Relaxed structures: Cmcm ZrSi2(021) on Cmcm ZrGe2(021)

1 cell of ZrSi2(021) on 1 of ZrGe2(021), with [100] along [100]; the film is strained by +3.5% and +2.3% in the plane and −1.2% along its normal. The learned potential PET-MAD placed the film on the substrate, for up to three pairs of terminations. DFT then relaxed up to 6 Å on each side of the interface, with the rest of the substrate held and the rest of the film rigid, and the same atoms of each slab alone.

The interface (16 Ge, 16 Si and 16 Zr atoms), relaxed in r2SCAN+rVV10:
48
Lattice="3.81 0 0 1.905 8.4493 0 0 0 40.32" pbc="T T F"
Ge 1.906 5.065 7.425
Ge 1.909 1.159 7.742
Zr 3.81 6.876 8.569
Zr 3.808 3.267 8.748
Ge 3.813 0.446 9.324
Ge 1.904 5.3 9.898
Ge 1.903 2.878 10.714
Ge 3.81 7.987 11.174
Zr 3.809 5.197 11.924
Zr 3.808 1.482 12.161
Ge 1.905 7.152 12.849
Ge 1.905 3.714 13.24
Ge 1.905 1.312 14.147
Ge 3.81 6.323 14.538
Zr 3.806 3.535 15.266
Zr 1.91 8.277 15.509
Ge 1.905 5.487 16.218
Ge 1.904 2.038 16.603
Ge 3.815 8.085 17.501
Ge 3.812 4.657 17.909
Zr 3.808 1.886 18.622
Zr 1.913 6.619 18.881
Ge 1.907 3.818 19.606
Ge 1.904 0.379 19.934
Si 3.814 6.532 20.872
Si 3.811 2.996 21.281
Zr 3.809 0.25 21.928
Zr 1.91 4.999 22.172
Si 1.908 2.208 22.865
Si 3.809 7.146 23.183
Si 3.814 4.93 24.146
Si 3.814 1.402 24.503
Zr 1.904 7.07 25.154
Zr 1.913 3.368 25.414
Si 1.909 0.587 26.101
Si 3.815 5.522 26.452
Si 3.815 3.287 27.391
Si 1.909 8.222 27.744
Zr 1.908 5.452 28.399
Zr 1.909 1.737 28.654
Si 3.813 7.421 29.297
Si 3.814 3.92 29.731
Si 3.815 1.689 30.639
Si 1.91 6.535 31.053
Zr 1.909 3.721 31.715
Zr 1.91 0.088 31.876
Si 3.818 5.831 32.458
Si 3.818 1.88 32.943

The slab of Cmcm ZrGe2(021) alone (16 Ge and 8 Zr atoms), relaxed in r2SCAN+rVV10:
24
Lattice="3.81 0 0 1.905 8.4493 0 0 0 25.6" pbc="T T F"
Ge 1.906 5.065 6.531
Ge 1.909 1.159 6.848
Zr 3.81 6.876 7.674
Zr 3.808 3.267 7.853
Ge 3.813 0.446 8.43
Ge 1.904 5.3 9.003
Ge 1.903 2.878 9.82
Ge 3.81 7.987 10.279
Zr 3.809 5.197 11.029
Zr 3.808 1.482 11.267
Ge 1.905 7.152 11.955
Ge 1.905 3.714 12.346
Ge 1.905 1.312 13.252
Ge 3.81 6.323 13.644
Zr 3.807 3.54 14.343
Zr 1.907 8.279 14.597
Ge 1.914 5.482 15.323
Ge 1.902 2.132 15.783
Ge 3.81 8.178 16.593
Ge 3.814 4.592 17.198
Zr 3.799 1.744 17.732
Zr 1.911 6.623 17.945
Ge 1.925 3.871 18.8
Ge 3.818 8.412 19.031

The strained slab of Cmcm ZrSi2(021) alone (16 Si and 8 Zr atoms), relaxed in r2SCAN+rVV10:
24
Lattice="3.81 0 0 1.905 8.4493 0 0 0 25.6" pbc="T T F"
Si 3.801 6.927 6.782
Si 3.803 2.983 7.185
Zr 3.794 0.242 7.845
Zr 1.912 5.11 8.039
Si 1.908 2.28 8.617
Si 3.808 7.077 9.083
Si 3.81 4.864 9.984
Si 3.806 1.407 10.398
Zr 1.899 7.068 11.052
Zr 1.908 3.366 11.322
Si 1.905 0.585 11.982
Si 3.811 5.519 12.333
Si 3.811 3.284 13.272
Si 1.905 8.219 13.625
Zr 1.904 5.45 14.28
Zr 1.905 1.735 14.534
Si 3.809 7.418 15.178
Si 3.81 3.917 15.612
Si 3.811 1.686 16.52
Si 1.906 6.532 16.933
Zr 1.905 3.719 17.596
Zr 1.906 0.085 17.757
Si 3.814 5.828 18.338
Si 3.814 1.877 18.824
